Relaxed surfaces of Pt3Sb4Te2 (P31m)

Miller indices refer to the conventional cell with roughly a = 6.9 Å, c = 5.3 Å. A slab's termination, or an adsorbate's site, needn't be the most stable one. Unless it was free, the lattice is the bulk crystal's, which may come from another functional.

A (10-10) slab with CO added as an adsorbate (1 C, 1 O, 6 Pt, 8 Sb and 4 Te atoms), relaxed in RPBE with the first 12 atoms held:
20
Lattice="5.1942 0 0 0 6.9362 0 0 0 24.315" pbc="T T F"
Te 0.807 0.262 5.187
Sb 3.961 2.377 5.707
Pt 5.191 4.742 5.81
Pt 5.145 1.068 7.745
Sb 1.329 3.428 7.683
Sb 3.816 5.639 7.89
Te 1.381 0.009 9.798
Sb 3.928 2.206 9.84
Pt 0.056 4.549 9.854
Pt 0.056 1.081 11.961
Te 1.381 3.477 12.017
Sb 3.928 5.674 11.975
Sb 3.978 2.069 14.148
Pt 5.171 4.551 14.057
Sb 1.314 6.918 14.118
Sb 3.845 5.703 16.057
Pt 0.022 1.09 16.377
Te 0.788 3.697 16.582
C 0.716 0.565 18.087
O 1.137 0.288 19.128

A (10-10) slab (6 Pt, 8 Sb and 4 Te atoms), relaxed in RPBE with the first 12 atoms held:
18
Lattice="5.1942 0 0 0 6.9362 0 0 0 24.315" pbc="T T F"
Te 0.807 0.262 5.187
Sb 3.961 2.377 5.707
Pt 5.191 4.742 5.81
Pt 5.145 1.068 7.745
Sb 1.329 3.428 7.683
Sb 3.816 5.639 7.89
Te 1.381 0.009 9.798
Sb 3.928 2.206 9.84
Pt 0.056 4.549 9.854
Pt 0.056 1.081 11.961
Te 1.381 3.477 12.017
Sb 3.928 5.674 11.975
Sb 3.82 2.172 13.932
Pt 5.15 4.541 14.068
Sb 1.337 6.902 14.137
Pt 0.007 1.282 16.011
Sb 3.968 5.855 16.104
Te 0.81 3.74 16.634
